Relaxed structures: Fm-3m KCl(110) on R-3m CsICl2(10-11)

4 cells of KCl(110) on 4 of CsICl2(10-11), with [1-11] along [01-1-1]; the film is strained by +1.1% and −0.1% in the plane and −0.5% along its normal. The learned potential PET-MAD placed the film on the substrate, for up to three pairs of terminations. DFT then relaxed up to 6 Å on each side of the interface, with the rest of the substrate held and the rest of the film rigid, and the same atoms of each slab alone.

The interface (68 Cl, 16 Cs, 16 I and 36 K atoms), relaxed in r2SCAN+rVV10:
136
Lattice="-3.7427 -10.2235 0 10.8871 0 0 0 0 53.76" pbc="T T F"
Cl 1.919 -7.932 7.078
Cl 3.791 -2.82 7.078
I -0.43 -8.617 7.6
I 1.441 -3.505 7.6
Cl -2.801 -9.433 8.397
Cl -0.93 -4.322 8.397
Cs 7.535 -6.327 9.88
Cs 9.406 -1.215 9.88
Cs 1.747 -6.307 10.089
Cs 3.619 -1.195 10.089
Cl 4.573 -8.257 11.182
Cl 6.445 -3.145 11.182
Cl -0.81 -8.147 11.51
Cl 1.061 -3.035 11.51
I 2.704 -9.57 12.358
I 4.575 -4.458 12.358
I -2.738 -9.493 12.499
I -0.867 -4.381 12.499
Cl 2.679 -5.736 13.503
Cl 8.123 -5.736 13.503
Cl 4.551 -0.624 13.503
Cl 9.994 -0.624 13.503
Cs 0 -7.608 14.944
Cs 5.444 -7.608 14.944
Cs 1.871 -2.496 14.944
Cs 7.315 -2.496 14.944
Cl -2.679 -9.48 16.385
Cl 2.764 -9.48 16.385
Cl -0.808 -4.369 16.385
Cl 4.636 -4.369 16.385
I 2.722 -5.706 17.415
I 8.165 -5.706 17.415
I 4.593 -0.594 17.415
I 10.037 -0.594 17.415
Cl 0.808 -7.043 18.445
Cl 6.251 -7.043 18.445
Cl 2.679 -1.932 18.445
Cl 8.123 -1.932 18.445
Cs -1.871 -8.916 19.886
Cs 3.572 -8.916 19.886
Cs 0 -3.804 19.886
Cs 5.444 -3.804 19.886
Cl 2.764 -5.676 21.327
Cl 8.208 -5.676 21.327
Cl 4.636 -0.565 21.327
Cl 10.079 -0.565 21.327
I 0.868 -6.972 22.388
I 6.304 -6.979 22.396
I 2.735 -1.914 22.448
I 8.206 -1.931 22.443
Cl -1.056 -8.308 23.484
Cl 4.407 -8.281 23.481
Cl 0.858 -3.214 23.533
Cl 6.35 -3.258 23.571
Cs 1.779 -10.087 24.552
Cs -1.832 -5.208 24.832
Cs 10.753 -0.047 24.773
Cs 4.835 -5.903 26.046
Cl 1.392 -5.482 26.139
Cl 4.224 -2.466 26.206
Cl 7.525 -7.693 26.837
Cl 7.93 -0.413 26.757
I 0.882 -7.518 27.51
I 2.165 -1.864 27.501
K 6.037 -1.679 28.833
K 5.648 -9.203 28.961
Cl 0.312 -9.405 29.236
Cl 7.524 -4.252 29.186
Cl 0.171 -1.597 29.169
K -1.902 -6.818 29.3
Cl 4.023 -6.704 29.303
K 1.995 -4.565 29.348
Cl 3.86 -2.961 31.263
Cl 7.586 -0.42 31.28
Cl 7.418 -8.174 31.439
K 2.141 -8.076 31.38
Cl 0.14 -5.621 31.41
K 5.742 -5.465 31.392
K 9.269 -3.009 31.359
K 2.105 -0.44 31.392
Cl 0.21 -9.378 33.526
Cl 0.272 -1.729 33.529
K 5.721 -1.71 33.491
K 5.599 -9.4 33.559
K -1.621 -6.852 33.604
Cl 3.86 -6.796 33.578
K 2.065 -4.265 33.556
Cl 7.521 -4.254 33.595
K 2.016 -8.105 35.744
Cl 7.46 -8.105 35.744
Cl 0.23 -5.549 35.744
K 5.674 -5.549 35.744
Cl 3.888 -2.993 35.744
K 9.331 -2.993 35.744
K 2.102 -0.437 35.744
Cl 7.545 -0.437 35.744
Cl 0.188 -9.382 37.938
K 5.631 -9.382 37.938
K -1.598 -6.827 37.938
Cl 3.845 -6.827 37.938
K 2.059 -4.271 37.938
Cl 7.502 -4.271 37.938
Cl 0.273 -1.715 37.938
K 5.716 -1.715 37.938
K 2.016 -8.105 40.132
Cl 7.46 -8.105 40.132
Cl 0.23 -5.549 40.132
K 5.674 -5.549 40.132
Cl 3.888 -2.993 40.132
K 9.331 -2.993 40.132
K 2.102 -0.437 40.132
Cl 7.545 -0.437 40.132
Cl 0.188 -9.382 42.326
K 5.631 -9.382 42.326
K -1.598 -6.827 42.326
Cl 3.845 -6.827 42.326
K 2.059 -4.271 42.326
Cl 7.502 -4.271 42.326
Cl 0.273 -1.715 42.326
K 5.716 -1.715 42.326
Cl 7.461 -8.106 44.548
Cl 0.231 -5.55 44.548
Cl 3.888 -2.994 44.548
Cl 7.546 -0.439 44.548
K 2.023 -8.104 44.555
K 5.68 -5.548 44.555
K 9.338 -2.992 44.555
K 2.108 -0.436 44.555
K 5.629 -9.389 46.612
K -1.6 -6.833 46.612
K 2.057 -4.277 46.612
K 5.715 -1.721 46.612
Cl 0.198 -9.382 46.666
Cl 3.856 -6.826 46.666
Cl 7.513 -4.27 46.666
Cl 0.283 -1.714 46.666

The strained slab of Fm-3m KCl(110) alone (36 Cl and 36 K atoms), relaxed in r2SCAN+rVV10:
72
Lattice="-3.7427 -10.2235 0 10.8871 0 0 0 0 30.72" pbc="T T F"
Cl 0.197 -9.387 6.634
Cl 3.854 -6.831 6.634
Cl 7.511 -4.275 6.634
Cl 0.282 -1.719 6.634
K 5.632 -9.39 6.697
K -1.597 -6.835 6.697
K 2.06 -4.279 6.697
K 5.718 -1.723 6.697
K 2.022 -8.108 8.743
K 5.679 -5.552 8.743
K 9.336 -2.996 8.743
K 2.107 -0.44 8.743
Cl 7.461 -8.108 8.769
Cl 0.231 -5.553 8.769
Cl 3.889 -2.997 8.769
Cl 7.546 -0.441 8.769
Cl 0.189 -9.383 10.974
K 5.632 -9.386 10.987
K -1.597 -6.83 10.987
Cl 3.846 -6.827 10.974
K 2.06 -4.274 10.987
Cl 7.503 -4.271 10.974
Cl 0.274 -1.715 10.974
K 5.717 -1.718 10.987
K 2.015 -8.106 13.164
Cl 7.459 -8.106 13.164
Cl 0.229 -5.55 13.164
K 5.673 -5.55 13.164
Cl 3.887 -2.994 13.164
K 9.33 -2.994 13.164
K 2.1 -0.438 13.164
Cl 7.544 -0.438 13.164
Cl 0.187 -9.384 15.358
K 5.63 -9.384 15.358
K -1.599 -6.828 15.358
Cl 3.844 -6.828 15.358
K 2.058 -4.272 15.358
Cl 7.501 -4.272 15.358
Cl 0.272 -1.716 15.358
K 5.715 -1.716 15.358
K 2.015 -8.106 17.552
Cl 7.459 -8.106 17.552
Cl 0.229 -5.55 17.552
K 5.673 -5.55 17.552
Cl 3.887 -2.994 17.552
K 9.33 -2.994 17.552
K 2.1 -0.438 17.552
Cl 7.544 -0.438 17.552
Cl 0.187 -9.384 19.746
K 5.63 -9.384 19.746
K -1.599 -6.828 19.746
Cl 3.844 -6.828 19.746
K 2.058 -4.272 19.746
Cl 7.501 -4.272 19.746
Cl 0.272 -1.716 19.746
K 5.715 -1.716 19.746
K 2.022 -8.105 21.975
Cl 7.46 -8.107 21.968
Cl 0.23 -5.551 21.968
K 5.679 -5.549 21.975
Cl 3.887 -2.995 21.968
K 9.336 -2.993 21.975
K 2.107 -0.437 21.975
Cl 7.545 -0.44 21.968
K 5.628 -9.39 24.032
K -1.601 -6.834 24.032
K 2.056 -4.278 24.032
K 5.714 -1.722 24.032
Cl 0.197 -9.383 24.086
Cl 3.855 -6.827 24.086
Cl 7.512 -4.271 24.086
Cl 0.282 -1.715 24.086

The interface (68 Cl, 16 Cs, 16 I and 36 K atoms), relaxed in r2SCAN+rVV10:
136
Lattice="-3.7427 -10.2235 0 10.8871 0 0 0 0 56" pbc="T T F"
Cl 1.591 -7.515 7.615
Cl 3.462 -2.404 7.615
I -0.613 -8.446 8.31
I 1.258 -3.334 8.31
Cl -2.867 -9.463 9.249
Cl -0.996 -4.351 9.249
Cs 7.532 -6.366 10.731
Cs 9.403 -1.254 10.731
Cs 1.726 -6.249 10.78
Cs 3.598 -1.137 10.78
Cl 4.546 -8.268 11.879
Cl 6.417 -3.156 11.879
Cl -0.788 -8.157 12.283
Cl 1.083 -3.046 12.283
I 2.691 -9.572 13.085
I 4.562 -4.461 13.085
I -2.724 -9.496 13.269
I -0.853 -4.384 13.269
Cl 2.679 -5.736 14.26
Cl 8.123 -5.736 14.26
Cl 4.551 -0.624 14.26
Cl 9.994 -0.624 14.26
Cs 0 -7.608 15.701
Cs 5.444 -7.608 15.701
Cs 1.871 -2.496 15.701
Cs 7.315 -2.496 15.701
Cl -2.679 -9.48 17.143
Cl 2.764 -9.48 17.143
Cl -0.808 -4.369 17.143
Cl 4.636 -4.369 17.143
I 2.722 -5.706 18.172
I 8.165 -5.706 18.172
I 4.593 -0.594 18.172
I 10.037 -0.594 18.172
Cl 0.808 -7.043 19.202
Cl 6.251 -7.043 19.202
Cl 2.679 -1.932 19.202
Cl 8.123 -1.932 19.202
Cs -1.871 -8.916 20.643
Cs 3.572 -8.916 20.643
Cs 0 -3.804 20.643
Cs 5.444 -3.804 20.643
Cl 2.764 -5.676 22.084
Cl 8.208 -5.676 22.084
Cl 4.636 -0.565 22.084
Cl 10.079 -0.565 22.084
I 0.875 -7.009 23.08
I 2.729 -1.933 23.134
I 8.152 -1.839 23.228
I 6.281 -6.902 23.294
Cl -1.099 -8.367 24.049
Cl 0.811 -3.241 24.108
Cl 6.294 -3.124 24.371
Cl 4.403 -8.124 24.528
Cs -1.725 -5.042 25.299
Cs 7.131 -10.213 25.447
Cs 1.546 -10.124 25.447
Cl 0.672 -7.168 27.155
Cl -0.729 -2.764 27.666
I -1.73 -7.679 27.817
Cs 3.862 -5.698 27.753
I 1.779 -2.438 27.77
Cl 4.345 -2.11 27.93
Cl 6.568 -7.976 28.03
K -0.538 -4.536 30.729
Cl 1.377 -7.13 30.755
Cl 4.943 -4.827 30.774
K 3.035 -9.765 30.942
Cl 8.478 -2.054 30.907
Cl -2.31 -9.866 30.963
K 6.823 -7.353 31.028
K 3.237 -2.116 30.971
K -0.496 -8.454 32.945
Cl 4.868 -8.506 33.04
K 3.09 -5.95 32.986
Cl 8.614 -5.898 32.966
Cl 1.309 -3.413 32.962
K 6.742 -3.415 32.964
K 10.396 -0.863 32.983
Cl 4.998 -0.82 33.051
Cl -2.388 -9.751 35.193
K 3.067 -9.783 35.242
Cl 1.28 -7.218 35.206
K 6.727 -7.201 35.21
K -0.504 -4.657 35.203
Cl 4.916 -4.655 35.187
K 3.118 -2.091 35.21
Cl 8.576 -2.125 35.212
K -0.56 -8.489 37.388
Cl 4.884 -8.489 37.388
K 3.098 -5.934 37.388
Cl 8.541 -5.934 37.388
Cl 1.312 -3.378 37.388
K 6.755 -3.378 37.388
Cl 4.969 -0.822 37.388
K 10.412 -0.822 37.388
Cl -2.389 -9.767 39.582
K 3.055 -9.767 39.582
Cl 1.269 -7.211 39.582
K 6.713 -7.211 39.582
K -0.517 -4.655 39.582
Cl 4.926 -4.655 39.582
K 3.14 -2.1 39.582
Cl 8.584 -2.1 39.582
K -0.56 -8.489 41.776
Cl 4.884 -8.489 41.776
K 3.098 -5.934 41.776
Cl 8.541 -5.934 41.776
Cl 1.312 -3.378 41.776
K 6.755 -3.378 41.776
Cl 4.969 -0.822 41.776
K 10.412 -0.822 41.776
Cl -2.389 -9.767 43.97
K 3.055 -9.767 43.97
Cl 1.269 -7.211 43.97
K 6.713 -7.211 43.97
K -0.517 -4.655 43.97
Cl 4.926 -4.655 43.97
K 3.14 -2.1 43.97
Cl 8.584 -2.1 43.97
K -0.553 -8.489 46.199
Cl 4.885 -8.491 46.192
K 3.104 -5.933 46.199
Cl 8.542 -5.935 46.192
Cl 1.312 -3.379 46.192
K 6.761 -3.377 46.199
Cl 4.97 -0.823 46.192
K 10.419 -0.821 46.199
Cl -2.378 -9.766 48.31
K 3.053 -9.773 48.256
Cl 1.28 -7.21 48.31
K 6.711 -7.217 48.256
K -0.519 -4.662 48.256
Cl 4.937 -4.654 48.31
K 3.139 -2.106 48.256
Cl 8.594 -2.099 48.31
